Relaxed point defects in MgZn7Se8 (F-43m)

Each is one defect in a periodic cell, named by the atoms that it adds and removes. Nearby atoms may have rearranged, and its site needn't be the most stable one. Unless it was free, the lattice is the bulk crystal's, which may come from another functional.

In in place of one Mg atom (InMg3Se32Zn28, charge -1), relaxed in r2SCAN:
64
Lattice="0 11.4021 0 -11.4021 0 0 0 0 11.4021" pbc="T T T"
Zn -2.955 2.882 0.044
Mg -5.665 5.74 0.038
Zn -0.022 5.711 0.022
Zn -8.521 8.448 0.045
Zn -2.742 8.662 0.05
Zn -5.692 11.382 0.023
Zn -8.578 2.826 0.062
Se -1.267 10.137 1.267
Se -1.445 4.265 1.444
Se -4.185 7.218 1.445
Se -7.138 9.958 1.445
Se -4.303 1.417 1.467
Se -7.137 4.268 1.468
Se -9.987 7.101 1.467
Se -9.864 1.54 1.742
Zn -0.05 8.662 2.743
Zn -2.742 11.354 2.742
Zn -2.85 5.731 2.849
Zn -5.671 8.555 2.85
Zn -5.716 2.855 2.88
Zn -8.55 5.688 2.88
Zn -0.044 2.882 2.954
Zn -8.521 11.359 2.954
Se -1.446 7.218 4.185
Se -4.186 9.96 4.186
Se -1.467 1.418 4.303
Se -7.129 1.461 4.292
Se -9.943 4.274 4.292
Se -4.273 4.3 4.273
Se -7.104 7.131 4.272
Se -9.986 9.938 4.304
Zn -8.572 2.832 5.718
Zn -2.88 2.855 5.716
Zn -5.719 5.686 5.718
Mg -0.038 5.739 5.665
Zn -8.55 8.523 5.716
Zn -2.851 8.554 5.671
Mg -5.667 11.366 5.666
Zn -0.023 11.382 5.693
Se -10 1.404 7.103
Se -4.293 1.461 7.128
Se -7.14 4.263 7.14
Se -1.468 4.267 7.137
Se -9.943 7.111 7.129
Se -4.273 7.13 7.103
Se -7.139 9.935 7.138
Se -1.446 9.957 7.138
Zn -2.88 5.687 8.55
Zn -0.045 8.448 8.521
Zn -5.716 8.523 8.55
Zn -2.956 11.36 8.52
Zn -5.718 2.831 8.572
Zn -0.063 2.824 8.579
Zn -8.573 5.686 8.572
Zn -8.579 11.341 8.579
Se -1.743 1.538 9.866
Se -4.293 4.275 9.943
Se -7.13 7.111 9.942
Se -9.865 9.66 9.864
Se -7.103 1.404 10.001
Se -10 4.3 10
Se -1.468 7.1 9.987
Se -4.304 9.938 9.986
In -10.619 0.785 10.619

In in place of one Mg atom (InMg3Se32Zn28, atomic moments summing to 0.6 μB), relaxed in r2SCAN:
64
Lattice="0 11.4021 0 -11.4021 0 0 0 0 11.4021" pbc="T T T"
Zn -2.89 2.889 0.023
Zn -8.513 8.513 0.021
Se -4.281 1.429 1.425
Se -1.427 4.284 1.426
Se -9.97 7.119 1.426
Se -7.115 9.972 1.427
Se -9.875 1.528 1.53
Se -7.146 4.252 1.462
Se -4.249 7.148 1.465
Se -1.521 9.882 1.521
Zn -2.889 0.024 2.888
Zn -5.697 2.861 2.856
Zn -0.024 2.888 2.889
Zn -8.538 5.7 2.856
Zn -2.861 5.693 2.86
Zn -11.376 8.514 2.885
Zn -5.704 8.536 2.859
Zn -8.513 11.377 2.885
Se -7.147 1.471 4.247
Se -9.929 4.253 4.25
Se -1.466 7.148 4.247
Se -1.426 1.429 4.28
Se -4.276 4.279 4.276
Se -7.119 7.12 4.275
Se -4.252 9.933 4.25
Se -9.968 9.972 4.278
Mg -5.699 0.004 5.699
Zn -8.539 2.858 5.701
Zn -2.858 2.86 5.697
Mg -11.395 5.703 5.698
Zn -5.699 5.698 5.698
Zn -8.536 8.54 5.696
Zn -2.861 8.536 5.701
Zn 0.001 11.397 5.698
Se -9.971 1.429 7.114
Se -4.249 1.47 7.147
Se -7.118 4.277 7.116
Se -1.462 4.251 7.144
Se -4.276 7.121 7.117
Se -9.928 7.151 7.148
Se -7.148 9.936 7.147
Se -1.428 9.971 7.115
Zn -8.518 0.022 8.517
Zn -11.377 2.882 8.516
Zn -5.704 2.857 8.538
Zn -8.537 5.692 8.536
Zn -2.857 5.698 8.535
Zn -5.697 8.539 8.535
Zn -0.022 8.513 8.514
Zn -2.885 11.377 8.512
Se -1.531 1.528 9.874
Se -4.252 4.253 9.928
Se -7.149 7.151 9.927
Se -9.874 9.871 9.874
Se -7.116 1.429 9.97
Se -9.969 4.284 9.969
Se -1.428 7.119 9.968
Se -4.279 9.971 9.967
In -11.396 0.003 11.395
Zn -8.517 2.882 11.378
Mg -5.699 5.703 11.395
Zn 0.001 5.698 11.4
Zn -2.885 8.514 11.376
Zn -5.699 11.397 11.4

In in place of one Mg atom (InMg7Se64Zn56, charge +1), relaxed in r2SCAN:
128
Lattice="-11.4021 0 11.4021 0 11.4021 11.4021 -11.4021 11.4021 0" pbc="T T T"
Zn -2.884 2.885 0.037
Mg -5.701 5.7 0.004
Zn -8.519 8.52 0.038
Zn -2.882 0.038 2.882
Zn -5.712 2.86 2.86
Zn -0.037 2.885 2.884
Zn -8.541 5.691 2.86
Zn -2.859 5.714 2.859
Zn -11.363 8.52 2.883
Zn -5.689 8.543 2.859
Zn -8.517 11.364 2.884
Se -4.274 4.275 4.274
Se -7.125 7.126 4.275
Se -9.975 9.974 4.286
Se -12.828 12.827 4.285
Mg -5.7 0.001 5.701
Zn -8.54 2.861 5.689
Zn -2.861 2.861 5.712
Mg -11.397 5.7 5.7
Zn -5.7 5.702 5.7
Mg -0.003 5.699 5.701
Zn -8.542 8.543 5.712
Zn -2.859 8.542 5.689
Zn -14.25 8.556 5.708
Zn -11.403 11.403 5.72
Mg -5.7 11.395 5.7
Zn -8.554 14.251 5.709
Se -7.126 4.275 7.126
Se -4.275 7.126 7.126
Se -12.829 9.975 7.131
Se -9.976 12.828 7.131
Se -9.946 7.159 7.159
Se -7.16 9.945 7.161
Se -15.645 12.857 7.159
Se -12.858 15.643 7.16
Zn -8.519 0.038 8.519
Zn -11.364 2.885 8.517
Zn -5.69 2.861 8.541
Zn -8.541 5.714 8.541
Zn -2.86 5.691 8.541
Zn -5.712 8.543 8.542
Zn -0.038 8.52 8.519
Zn -2.885 11.364 8.516
Zn -14.25 5.712 8.553
Zn -17.096 8.556 8.554
Zn -11.398 8.556 8.553
Zn -14.25 11.408 8.554
Zn -8.554 11.4 8.554
Zn -11.407 14.251 8.555
Zn -5.71 14.251 8.554
Zn -8.555 17.098 8.555
Se -7.158 7.158 9.947
Se -9.943 9.943 9.943
Se -12.859 12.859 9.945
Se -15.643 15.643 9.945
Se -9.976 4.283 9.976
Se -12.828 7.13 9.975
Se -15.673 9.976 9.975
Se -4.285 9.975 9.975
Se -18.519 12.827 9.976
Se -7.13 12.828 9.976
Se -9.976 15.673 9.976
Se -12.828 18.517 9.975
In -11.402 0.005 11.401
Zn -8.518 2.885 11.365
Zn -11.402 5.722 11.401
Mg -5.699 5.699 11.398
Zn -2.883 8.52 11.364
Zn -14.25 8.556 11.405
Zn -8.553 8.556 11.398
Zn -17.084 11.404 11.401
Mg -11.401 11.4 11.402
Zn -5.72 11.403 11.402
Zn -14.249 14.252 11.397
Zn -8.555 14.252 11.406
Zn -11.402 17.086 11.402
Se -12.827 4.283 12.827
Se -9.975 7.13 12.828
Se -18.518 9.975 12.828
Se -7.13 9.974 12.829
Se -15.673 12.828 12.828
Se -4.284 12.827 12.827
Se -12.828 15.673 12.829
Se -9.975 18.517 12.829
Se -15.644 7.159 12.856
Se -12.86 9.943 12.86
Se -21.311 12.891 12.895
Se -9.944 12.859 12.859
Se -18.562 15.644 12.864
Se -7.16 15.643 12.858
Se -15.643 18.562 12.862
Se -12.89 21.312 12.891
Zn -8.553 5.711 14.249
Zn -11.406 8.556 14.25
Zn -5.708 8.556 14.249
Zn -14.249 11.4 14.249
Zn -8.554 11.408 14.25
Zn -17.095 14.252 14.249
Zn -11.398 14.252 14.248
Zn -14.249 17.098 14.249
Se -12.856 7.159 15.644
Se -15.642 9.945 15.642
Se -18.561 12.863 15.644
Se -7.158 12.856 15.645
Se -21.341 15.644 15.643
Se -9.945 15.643 15.644
Se -12.861 18.562 15.644
Se -15.642 21.342 15.642
Se -9.975 9.975 15.673
Se -12.827 12.828 15.673
Se -15.676 15.677 15.676
Se -18.528 18.529 15.677
Zn -8.554 8.556 17.095
Zn -11.402 11.404 17.084
Zn -14.25 14.252 17.094
Zn -17.103 17.105 17.103
Se -12.828 9.975 18.518
Se -9.975 12.827 18.519
Se -18.53 15.677 18.53
Se -15.677 18.53 18.529
Se -15.644 12.863 18.56
Se -12.864 15.644 18.562
Se -21.344 18.563 18.562
Se -18.563 21.342 18.563
Se -12.895 12.892 21.31
Se -15.643 15.644 21.341
Se -18.562 18.563 21.344
Se -21.315 21.312 21.315

In in place of one Mg atom (InMg3Se32Zn28, charge +1), relaxed in HSE06:
64
Lattice="0 11.4021 0 -11.4021 0 0 0 0 11.4021" pbc="T T T"
Zn -2.875 2.874 0.029
Zn -8.525 8.523 0.029
In -0.002 11.397 0.001
Se -4.276 1.424 1.421
Se -1.422 4.279 1.42
Se -9.975 7.123 1.421
Se -7.12 9.977 1.42
Se -9.917 1.482 1.474
Se -7.153 4.245 1.45
Se -4.243 7.156 1.456
Se -1.483 9.915 1.482
Zn -2.878 0.029 2.877
Zn -5.7 2.854 2.852
Zn -0.03 2.874 2.874
Zn -8.545 5.699 2.851
Zn -2.855 5.697 2.854
Zn -11.37 8.521 2.877
Zn -5.703 8.544 2.854
Zn -8.525 11.369 2.874
Se -7.157 1.458 4.238
Se -9.941 4.242 4.237
Se -1.456 7.156 4.242
Se -4.242 9.942 4.241
Se -1.422 1.424 4.275
Se -4.273 4.274 4.273
Se -7.125 7.126 4.272
Se -9.975 9.977 4.275
Mg -5.697 0.004 5.695
Zn -8.546 2.853 5.699
Zn -2.853 2.854 5.7
Mg -11.395 5.701 5.695
Zn -5.7 5.699 5.7
Zn -8.545 8.547 5.7
Zn -2.855 8.544 5.702
Zn 0.001 11.4 5.7
Se -9.973 1.425 7.117
Se -7.123 4.276 7.122
Se -4.273 7.126 7.124
Se -1.422 9.977 7.119
Se -4.239 1.457 7.155
Se -1.451 4.245 7.152
Se -9.942 7.16 7.155
Se -7.153 9.948 7.152
Zn -8.523 0.03 8.522
Zn -11.369 2.876 8.522
Zn -5.7 2.853 8.545
Zn -8.546 5.699 8.545
Zn -2.852 5.699 8.544
Zn -5.7 8.547 8.544
Zn -0.03 8.523 8.524
Zn -2.875 11.369 8.524
Se -1.475 1.482 9.916
Se -4.239 4.242 9.94
Se -7.156 7.16 9.94
Se -9.916 9.923 9.915
Se -7.118 1.425 9.973
Se -9.974 4.281 9.973
Se -1.422 7.122 9.974
Se -4.276 9.977 9.974
Zn -8.524 2.876 11.368
Mg -5.697 5.701 11.394
Zn 0.001 5.699 11.401
Zn -2.878 8.521 11.37
Zn -5.7 11.4 11.4

In in place of one Mg atom (InMg3Se32Zn28, atomic moments summing to 0.7 μB), relaxed in HSE06:
64
Lattice="0 11.4021 0 -11.4021 0 0 0 0 11.4021" pbc="T T T"
Zn -2.883 2.88 0.007
Zn 0.001 5.699 -0.001
Zn -8.518 8.515 0.007
Zn -5.701 11.4 -0.001
Se -4.277 1.427 1.424
Se -1.424 4.277 1.423
Se -9.972 7.122 1.424
Se -7.122 9.975 1.423
Se -7.137 4.262 1.455
Se -4.254 7.145 1.456
Se -1.522 9.875 1.521
Se -9.85 1.547 1.567
Zn -2.851 5.7 2.85
Zn -5.7 8.549 2.85
Zn -2.871 0.008 2.87
Zn -5.701 2.852 2.853
Zn -0.008 2.88 2.882
Zn -8.548 5.698 2.853
Zn -11.39 8.527 2.871
Zn -8.518 11.39 2.883
Se -1.425 1.427 4.276
Se -7.138 1.463 4.262
Se -9.935 4.26 4.261
Se -4.272 4.278 4.271
Se -7.122 7.128 4.271
Se -1.457 7.145 4.253
Se -4.253 9.942 4.252
Se -9.972 9.974 4.276
Mg -5.695 0.001 5.694
Zn -8.55 2.85 5.704
Zn -2.853 2.852 5.7
Mg -11.397 5.702 5.694
Zn -5.701 5.7 5.701
Zn -8.548 8.546 5.701
Zn -2.851 8.549 5.699
Zn 0.001 11.4 5.701
Se -9.975 1.424 7.124
Se -4.263 1.463 7.136
Se -7.124 4.275 7.124
Se -1.456 4.262 7.136
Se -9.936 7.135 7.136
Se -4.271 7.128 7.121
Se -7.136 9.943 7.135
Se -1.424 9.975 7.121
Zn -8.529 0 8.528
Zn -5.705 2.85 8.549
Zn -11.399 2.87 8.528
Zn -8.55 5.695 8.549
Zn -2.853 5.698 8.547
Zn -5.702 8.546 8.547
Zn -0.008 8.515 8.516
Zn -2.885 11.39 8.516
Se -1.569 1.547 9.849
Se -9.851 9.829 9.85
Se -4.262 4.26 9.935
Se -7.137 7.136 9.935
Se -7.125 1.424 9.974
Se -9.975 4.274 9.974
Se -1.424 7.122 9.971
Se -4.277 9.974 9.971
In -11.377 0.023 11.375
Zn -8.529 2.87 11.398
Mg -5.695 5.702 11.396
Zn -2.873 8.526 11.389

In in place of one Mg atom (InMg3Se32Zn28, charge -1), relaxed in HSE06:
64
Lattice="0 11.4021 0 -11.4021 0 0 0 0 11.4021" pbc="T T T"
Zn -8.561 2.843 0.045
Zn -2.944 2.873 0.041
Mg -5.671 5.733 0.038
Zn -0.011 5.703 0.011
Zn -8.531 8.46 0.041
Zn -5.7 11.392 0.011
Zn -2.758 8.647 0.06
Se -1.27 10.135 1.269
Se -1.441 4.262 1.44
Se -7.141 9.963 1.441
Se -4.299 1.407 1.465
Se -7.133 4.271 1.47
Se -9.997 7.105 1.465
Se -4.205 7.199 1.456
Se -9.859 1.545 1.721
Zn -0.061 8.647 2.758
Zn -2.758 11.343 2.758
Zn -5.711 2.846 2.87
Zn -0.041 2.873 2.942
Zn -8.558 5.693 2.87
Zn -2.856 5.709 2.856
Zn -5.695 8.548 2.855
Zn -8.531 11.363 2.942
Se -1.456 7.198 4.205
Se -4.206 9.948 4.206
Se -1.464 1.407 4.299
Se -7.129 1.454 4.291
Se -9.95 4.276 4.292
Se -4.278 4.284 4.278
Se -7.119 7.126 4.278
Se -9.996 9.939 4.299
Zn -8.565 2.839 5.71
Zn -2.87 2.846 5.711
Zn -5.71 5.693 5.71
Mg -0.038 5.732 5.671
Zn -8.557 8.534 5.71
Zn -2.856 8.548 5.694
Mg -5.672 11.366 5.671
Zn -0.012 11.392 5.701
Se -9.991 1.413 7.11
Se -4.292 1.454 7.127
Se -7.135 4.268 7.135
Se -1.471 4.271 7.133
Se -9.95 7.112 7.127
Se -4.278 7.125 7.119
Se -7.133 9.933 7.133
Se -1.441 9.963 7.141
Zn -0.041 8.46 8.53
Zn -2.944 11.363 8.53
Zn -5.71 2.839 8.564
Zn -0.046 2.842 8.562
Zn -8.565 5.694 8.564
Zn -2.87 5.693 8.557
Zn -5.711 8.533 8.557
Zn -8.562 11.358 8.562
Se -1.722 1.544 9.859
Se -7.128 7.112 9.95
Se -9.86 9.682 9.86
Se -7.11 1.413 9.991
Se -9.991 4.293 9.991
Se -4.292 4.276 9.95
Se -1.465 7.105 9.997
Se -4.3 9.939 9.996
In -10.621 0.783 10.621
